Relaxed surfaces of ZrTiPb4O12 (Cmmm)

Miller indices refer to the conventional cell with roughly a = 6.9 Å, b = 6.9 Å, c = 9.9 Å. A slab's termination, or an adsorbate's site, needn't be the most stable one. Unless it was free, the lattice is the bulk crystal's, which may come from another functional.

A (100) slab (36 O, 12 Pb, 3 Ti and 3 Zr atoms), relaxed in r2SCAN+rVV10:
54
Lattice="6.8787 0 0 0 9.9441 0 0 0 24.6388" pbc="T T F"
O 0 0 7.494
O 0 3.503 7.637
O 0 6.441 7.637
O 2.076 4.972 8.637
O 4.803 4.972 8.637
O 2.186 1.643 8.674
O 4.693 1.643 8.674
Ti 0 4.972 8.657
O 2.186 8.302 8.674
O 4.693 8.302 8.674
Pb 0 1.681 8.761
Pb 0 8.263 8.761
Pb 3.439 3.356 8.927
Pb 3.439 6.588 8.927
Zr 3.439 0 8.981
O 0 0 10.244
O 0 3.383 10.194
O 0 6.561 10.194
O 3.439 0 10.919
O 3.439 3.469 11.027
O 3.439 6.475 11.027
Zr 0 0 12.319
O 1.366 1.599 12.319
O 5.512 1.599 12.319
Pb 3.439 1.728 12.319
Pb 0 3.371 12.319
O 1.501 4.972 12.319
Ti 3.439 4.972 12.319
O 5.378 4.972 12.319
Pb 0 6.573 12.319
Pb 3.439 8.216 12.319
O 1.366 8.346 12.319
O 5.512 8.346 12.319
O 3.439 3.469 13.612
O 3.439 6.475 13.612
O 3.439 0 13.72
O 0 0 14.395
O 0 3.383 14.445
O 0 6.561 14.445
Zr 3.439 0 15.658
Pb 3.439 3.356 15.711
Pb 3.439 6.588 15.711
Pb 0 1.681 15.878
Pb 0 8.263 15.878
O 2.186 1.643 15.965
O 4.693 1.643 15.965
Ti 0 4.972 15.982
O 2.076 4.972 16.002
O 4.803 4.972 16.002
O 2.186 8.302 15.965
O 4.693 8.302 15.965
O 0 3.503 17.002
O 0 6.441 17.002
O 0 0 17.144

A (010) slab (36 O, 12 Pb, 3 Ti and 3 Zr atoms), relaxed in r2SCAN+rVV10:
54
Lattice="6.8986 0 0 0 9.9441 0 0 0 24.7892" pbc="T T F"
O 0 4.972 7.575
O 0 1.648 7.669
O 0 8.297 7.669
Zr 0 0 8.734
O 2.146 0 8.693
O 4.753 0 8.693
O 2.225 3.477 8.814
O 4.673 3.477 8.814
O 2.225 6.467 8.814
O 4.673 6.467 8.814
Pb 3.449 1.71 8.946
Pb 0 3.359 8.873
Pb 0 6.585 8.873
Pb 3.449 8.234 8.946
Ti 3.449 4.972 9.157
O 0 1.65 10.292
O 0 8.294 10.292
O 0 4.972 10.437
O 3.449 1.62 11.049
O 3.449 4.972 10.951
O 3.449 8.324 11.049
O 1.405 0 12.395
Zr 3.449 0 12.395
O 5.493 0 12.395
Pb 0 1.679 12.395
Pb 3.449 3.309 12.395
O 1.337 3.484 12.395
O 5.561 3.484 12.395
Ti 0 4.972 12.395
O 1.337 6.46 12.395
O 5.561 6.46 12.395
Pb 3.449 6.635 12.395
Pb 0 8.265 12.395
O 3.449 1.62 13.74
O 3.449 8.324 13.74
O 3.449 4.972 13.838
O 0 4.972 14.353
O 0 1.65 14.497
O 0 8.294 14.497
Ti 3.449 4.972 15.633
Pb 3.449 1.71 15.844
Pb 3.449 8.234 15.844
Pb 0 3.359 15.916
Pb 0 6.585 15.916
O 2.225 3.477 15.975
O 4.673 3.477 15.975
O 2.225 6.467 15.975
O 4.673 6.467 15.975
Zr 0 0 16.055
O 2.146 0 16.096
O 4.753 0 16.096
O 0 1.648 17.12
O 0 8.297 17.12
O 0 4.972 17.214

A (110) slab (36 O, 12 Pb, 3 Ti and 3 Zr atoms), relaxed in r2SCAN+rVV10 with the first 24 atoms held:
54
Lattice="4.871 0 0 0 9.9441 0 0 0 29.1754" pbc="T T F"
O 0.912 1.645 11.832
O 0.912 8.299 11.832
O 1.013 4.972 11.933
O 3.385 0 12.371
O 3.324 3.469 12.431
O 3.324 6.475 12.431
Pb 2.414 1.698 13.338
Ti 2.414 4.972 13.338
Pb 2.414 8.247 13.338
O 1.505 3.469 14.246
O 1.505 6.475 14.246
O 1.444 0 14.306
O 3.815 4.972 14.743
O 3.916 1.645 14.845
O 3.916 8.299 14.845
Zr 4.843 0 15.774
Pb 4.843 3.377 15.774
Pb 4.843 6.568 15.774
O 0.898 1.645 16.703
O 0.898 8.299 16.703
O 0.999 4.972 16.804
O 3.371 0 17.242
O 3.31 3.469 17.302
O 3.31 6.475 17.302
O 3.099 0 7.33
O 3.069 3.511 7.512
O 3.069 6.433 7.512
Pb 2.424 1.693 8.426
Pb 2.424 8.251 8.426
Ti 2.6 4.972 8.489
O 1.287 0 9.309
O 1.323 3.407 9.266
O 1.323 6.537 9.266
O 3.768 4.972 9.912
O 3.843 1.625 10.011
O 3.843 8.319 10.011
Zr 4.822 0 10.891
Pb 4.864 3.353 10.913
Pb 4.864 6.591 10.913
Pb 2.413 1.709 18.196
Ti 2.36 4.972 18.225
Pb 2.413 8.235 18.196
O 1.354 0 19.137
O 1.425 3.478 19.078
O 1.425 6.466 19.078
O 3.654 4.972 19.701
O 3.713 1.632 19.837
O 3.713 8.312 19.837
Pb 4.832 3.346 20.642
Pb 4.832 6.598 20.642
Zr 0.124 0 20.676
O 0.654 1.64 21.645
O 0.654 8.304 21.645
O 0.521 4.972 21.828

A (113) slab (48 O, 16 Pb, 4 Ti and 4 Zr atoms), relaxed in r2SCAN+rVV10:
72
Lattice="4.871 0 0 0.0421 17.6755 0 0 0 26.7264" pbc="T T F"
O 3.244 1.313 7.756
O 1.962 1.668 7.837
O 0.894 13.789 8.346
O 0.701 7.94 8.352
O 1.526 10.865 8.398
O 1.521 16.859 8.718
Pb 2.453 6.843 9.093
Pb 4.874 3.436 9.154
Zr 0.219 9.622 9.258
Ti 2.451 0.477 9.431
Pb 2.277 12.539 9.353
Pb 0.208 15.36 9.471
O 3.958 5.418 9.941
O 3.283 8.67 9.935
O 4.012 11.456 9.947
O 3.344 2.261 10.15
O 3.941 17.11 10.064
O 3.294 14.33 10.232
O 1.444 0.871 11.033
O 1.489 6.852 11.075
O 0.934 3.885 11.159
O 0.87 9.788 11.15
O 1.537 12.829 11.358
O 1.04 15.561 11.398
Zr 4.876 5.576 11.819
Pb 2.441 2.618 12.021
Pb 2.457 8.566 11.963
Pb 4.787 11.565 11.988
Ti 2.515 14.426 12.068
Pb 4.89 17.354 12.052
O 3.978 7.318 12.712
O 3.408 4.42 12.794
O 3.912 13.329 12.819
O 3.342 16.035 12.775
O 3.274 10.37 12.878
O 3.902 1.356 12.985
O 0.955 5.806 13.741
O 1.625 14.468 13.849
O 1.449 2.742 13.932
O 0.987 11.508 13.908
O 1.557 8.802 13.951
O 0.921 17.519 14.014
Pb 2.416 4.544 14.705
Pb 4.88 7.483 14.675
Ti 2.384 10.412 14.658
Pb 0.112 13.272 14.738
Pb 2.442 16.271 14.763
Zr 4.852 1.586 14.907
O 3.859 9.277 15.328
O 3.362 12.009 15.368
O 3.923 3.277 15.568
O 4.029 15.05 15.576
O 3.368 0.31 15.652
O 3.413 6.291 15.693
O 1.606 10.508 16.495
O 1.513 4.901 16.577
O 0.958 7.727 16.663
O 0.899 1.744 16.785
O 0.887 13.382 16.779
O 1.616 16.168 16.791
Ti 2.406 6.685 17.295
Pb 4.692 9.478 17.256
Pb 2.622 12.298 17.373
Zr 4.68 15.215 17.469
Pb 2.404 0.319 17.634
Pb 4.854 3.726 17.573
O 3.378 7.978 18.008
O 3.373 13.973 18.328
O 4.006 11.049 18.381
O 4.198 16.898 18.374
O 2.895 5.494 18.89
O 1.613 5.849 18.97

A (113) slab (48 O, 16 Pb, 4 Ti and 4 Zr atoms), relaxed in r2SCAN+rVV10:
72
Lattice="4.871 0 0 0.0421 17.6755 0 0 0 26.7264" pbc="T T F"
O 3.341 1.21 7.746
O 2.087 1.643 7.79
O 0.895 13.801 8.345
O 0.69 7.954 8.353
O 1.526 10.878 8.392
O 1.51 16.876 8.723
Pb 2.449 6.844 9.079
Pb 4.878 3.45 9.159
Zr 0.215 9.634 9.249
Ti 2.462 0.479 9.432
Pb 2.274 12.547 9.356
Pb 0.206 15.365 9.474
O 3.277 8.675 9.921
O 4.01 11.463 9.948
O 3.956 5.419 9.958
O 3.329 2.273 10.128
O 3.934 17.105 10.081
O 3.294 14.333 10.236
O 1.445 0.876 11.034
O 1.49 6.849 11.068
O 0.869 9.791 11.143
O 0.934 3.882 11.164
O 1.536 12.833 11.361
O 1.042 15.562 11.4
Zr 4.873 5.578 11.818
Pb 2.442 2.618 12.02
Pb 2.454 8.566 11.951
Pb 4.787 11.566 11.987
Ti 2.518 14.429 12.074
Pb 4.896 17.352 12.06
O 3.976 7.319 12.705
O 3.406 4.418 12.792
O 3.912 13.329 12.821
O 3.344 16.035 12.785
O 3.274 10.366 12.873
O 3.905 1.359 12.979
O 0.952 5.803 13.747
O 1.451 2.744 13.935
O 1.555 8.802 13.942
O 0.987 11.508 13.906
O 1.625 14.471 13.854
O 0.923 17.518 14.021
Pb 2.415 4.544 14.706
Pb 4.874 7.486 14.666
Ti 2.382 10.408 14.652
Pb 0.112 13.271 14.739
Pb 2.445 16.271 14.775
Zr 4.855 1.584 14.909
O 3.857 9.275 15.326
O 3.363 12.004 15.366
O 3.923 3.28 15.562
O 4.03 15.047 15.583
O 3.367 0.313 15.659
O 3.412 6.286 15.692
O 1.605 10.504 16.491
O 1.528 4.889 16.599
O 0.965 7.732 16.645
O 0.901 1.742 16.768
O 0.889 13.375 16.778
O 1.622 16.163 16.805
Ti 2.395 6.683 17.295
Pb 4.693 9.472 17.253
Pb 2.625 12.29 17.37
Zr 4.684 15.203 17.478
Pb 2.407 0.318 17.648
Pb 4.85 3.712 17.567
O 3.39 7.961 18.003
O 3.373 13.959 18.334
O 4.004 11.036 18.382
O 4.209 16.883 18.374
O 2.77 5.519 18.936
O 1.516 5.952 18.98

A (001) slab (48 O, 16 Pb, 4 Ti and 4 Zr atoms), relaxed in r2SCAN+rVV10:
72
Lattice="4.871 0 0 0.0281 9.742 0 0 0 34.8882" pbc="T T F"
O 3.763 6.112 7.441
O 1.15 8.501 7.441
Ti 2.457 7.306 7.952
O 1.477 1.502 8.915
O 3.408 3.369 8.915
Pb 4.642 4.98 9.055
Pb 0.271 9.633 9.055
O 1.518 6.297 9.163
O 3.395 8.316 9.163
Pb 2.443 2.435 10.578
O 3.962 0.857 10.731
O 0.923 4.014 10.731
O 3.959 5.895 10.892
O 0.954 8.718 10.892
Pb 2.457 7.306 11.025
Zr 4.834 0.094 12.447
O 1.478 1.494 12.365
O 3.407 3.377 12.365
Zr 0.051 4.777 12.447
O 1.483 6.292 12.611
O 3.431 8.321 12.611
O 3.976 0.982 14.115
Pb 2.443 2.435 14.089
O 0.909 3.889 14.115
O 3.939 5.757 14.102
O 0.974 8.856 14.102
Pb 2.457 7.306 14.276
Pb 4.861 4.886 15.843
Pb 0.052 9.727 15.843
O 1.55 1.522 15.894
O 3.335 3.349 15.894
O 1.532 6.398 15.998
O 3.382 8.215 15.998
O 3.847 1.031 17.413
Ti 2.443 2.435 17.359
O 1.038 3.84 17.413
O 3.861 5.902 17.475
Ti 2.457 7.306 17.529
O 1.052 8.711 17.475
O 1.517 1.527 18.891
O 3.368 3.344 18.891
Pb 4.847 0.015 19.045
Pb 0.038 4.856 19.045
O 1.564 6.393 18.994
O 3.349 8.22 18.994
Pb 2.443 2.435 20.612
O 3.925 0.886 20.786
O 0.96 3.985 20.786
O 3.99 5.853 20.773
Pb 2.457 7.306 20.799
O 0.923 8.76 20.773
O 1.469 1.421 22.278
O 3.416 3.45 22.278
Zr 4.848 4.965 22.441
Zr 0.065 9.648 22.441
O 1.492 6.365 22.523
O 3.421 8.248 22.523
Pb 2.443 2.435 23.863
O 3.945 1.024 23.996
O 0.94 3.847 23.996
O 3.976 5.728 24.157
O 0.937 8.885 24.157
Pb 2.457 7.306 24.31
O 1.504 1.426 25.725
O 3.381 3.445 25.725
Pb 4.628 0.109 25.834
Pb 0.257 4.762 25.834
O 1.491 6.373 25.973
O 3.422 8.24 25.973
Ti 2.443 2.435 26.936
O 3.749 1.241 27.448
O 1.136 3.63 27.448

A (100) slab (60 O, 20 Pb, 5 Ti and 5 Zr atoms), relaxed in r2SCAN+rVV10 with the first 24 atoms held:
90
Lattice="6.8787 0 0 0 9.9441 0 0 0 31.5374" pbc="T T F"
O 3.439 3.469 13.604
O 3.439 6.475 13.604
O 3.439 0 13.69
O 0 0 14.399
O 0 3.469 14.484
O 0 6.475 14.484
Zr 3.439 0 15.769
O 2.127 1.645 15.769
O 4.752 1.645 15.769
Pb 0 1.698 15.769
Pb 3.439 3.377 15.769
Ti 0 4.972 15.769
O 1.984 4.972 15.769
O 4.895 4.972 15.769
Pb 3.439 6.568 15.769
Pb 0 8.247 15.769
O 2.127 8.299 15.769
O 4.752 8.299 15.769
O 0 0 17.139
O 0 3.469 17.054
O 0 6.475 17.054
O 3.439 0 17.848
O 3.439 3.469 17.933
O 3.439 6.475 17.933
O 0 0 7.466
O 0 3.505 7.584
O 0 6.439 7.584
Ti 0 4.972 8.607
O 2.184 1.641 8.68
O 4.694 1.641 8.68
Pb 0 1.688 8.715
O 2.076 4.972 8.65
O 4.803 4.972 8.65
Pb 0 8.256 8.715
O 2.184 8.303 8.68
O 4.694 8.303 8.68
Zr 3.439 0 8.996
Pb 3.439 3.356 8.964
Pb 3.439 6.588 8.964
O 0 3.385 10.14
O 0 6.559 10.14
O 0 0 10.229
O 3.439 0 10.931
O 3.439 3.451 11.06
O 3.439 6.493 11.06
Zr 0 0 12.273
O 1.337 1.625 12.342
O 5.542 1.625 12.342
Pb 0 3.372 12.263
O 1.475 4.972 12.32
O 5.404 4.972 12.32
Pb 0 6.572 12.263
O 1.337 8.319 12.342
O 5.542 8.319 12.342
Pb 3.439 1.707 12.38
Ti 3.439 4.972 12.368
Pb 3.439 8.237 12.38
O 1.337 1.625 19.196
O 5.542 1.625 19.196
Pb 3.439 1.707 19.157
O 1.475 4.972 19.218
Ti 3.439 4.972 19.169
O 5.404 4.972 19.218
Pb 3.439 8.237 19.157
O 1.337 8.319 19.196
O 5.542 8.319 19.196
Zr 0 0 19.265
Pb 0 3.372 19.274
Pb 0 6.572 19.274
O 3.439 3.451 20.477
O 3.439 6.493 20.477
O 3.439 0 20.606
O 0 0 21.308
O 0 3.385 21.397
O 0 6.559 21.397
Zr 3.439 0 22.541
Pb 3.439 3.356 22.573
Pb 3.439 6.588 22.573
Pb 0 1.688 22.822
Pb 0 8.256 22.822
O 2.184 1.641 22.858
O 4.694 1.641 22.858
Ti 0 4.972 22.93
O 2.076 4.972 22.887
O 4.803 4.972 22.887
O 2.184 8.303 22.858
O 4.694 8.303 22.858
O 0 3.505 23.953
O 0 6.439 23.953
O 0 0 24.072

A (010) slab (60 O, 20 Pb, 5 Ti and 5 Zr atoms), relaxed in r2SCAN+rVV10 with the first 24 atoms held:
90
Lattice="6.8986 0 0 0 9.9441 0 0 0 31.6679" pbc="T T F"
O 3.449 1.645 13.707
O 3.449 8.299 13.707
O 3.449 4.972 13.85
O 0 4.972 14.379
O 0 1.645 14.522
O 0 8.299 14.522
Zr 0 0 15.834
O 2.079 0 15.834
O 4.819 0 15.834
Pb 3.449 1.698 15.834
Pb 0 3.377 15.834
O 2.164 3.469 15.834
O 4.734 3.469 15.834
Ti 3.449 4.972 15.834
O 2.164 6.475 15.834
O 4.734 6.475 15.834
Pb 0 6.568 15.834
Pb 3.449 8.247 15.834
O 0 1.645 17.146
O 0 8.299 17.146
O 0 4.972 17.289
O 3.449 4.972 17.818
O 3.449 1.645 17.961
O 3.449 8.299 17.961
O 0 4.972 7.549
O 0 1.645 7.609
O 0 8.299 7.609
Zr 0 0 8.675
O 2.145 0 8.726
O 4.754 0 8.726
Pb 0 3.347 8.824
O 2.222 3.477 8.818
O 4.676 3.477 8.818
O 2.222 6.467 8.818
O 4.676 6.467 8.818
Pb 0 6.598 8.824
Pb 3.449 1.711 8.991
Pb 3.449 8.233 8.991
Ti 3.449 4.972 9.168
O 0 1.646 10.241
O 0 8.298 10.241
O 0 4.972 10.416
O 3.449 4.972 10.955
O 3.449 1.642 11.085
O 3.449 8.302 11.085
Pb 0 1.691 12.349
Ti 0 4.972 12.311
Pb 0 8.253 12.349
O 1.386 0 12.413
Zr 3.449 0 12.413
O 5.513 0 12.413
O 1.31 3.474 12.385
O 5.589 3.474 12.385
O 1.31 6.47 12.385
O 5.589 6.47 12.385
Pb 3.449 3.352 12.464
Pb 3.449 6.592 12.464
Pb 3.449 3.352 19.204
Pb 3.449 6.592 19.204
O 1.386 0 19.254
Zr 3.449 0 19.255
O 5.513 0 19.254
Pb 0 1.691 19.319
O 1.31 3.474 19.283
O 5.589 3.474 19.283
O 1.31 6.47 19.283
O 5.589 6.47 19.283
Pb 0 8.253 19.319
Ti 0 4.972 19.357
O 3.449 1.642 20.583
O 3.449 8.302 20.583
O 3.449 4.972 20.713
O 0 4.972 21.252
O 0 1.646 21.427
O 0 8.298 21.427
Ti 3.449 4.972 22.5
Pb 3.449 1.711 22.677
Pb 3.449 8.233 22.677
Pb 0 3.347 22.844
O 2.222 3.477 22.85
O 4.676 3.477 22.85
O 2.222 6.467 22.85
O 4.676 6.467 22.85
Pb 0 6.598 22.844
O 2.145 0 22.942
O 4.754 0 22.942
Zr 0 0 22.993
O 0 1.645 24.059
O 0 4.972 24.119
O 0 8.299 24.059
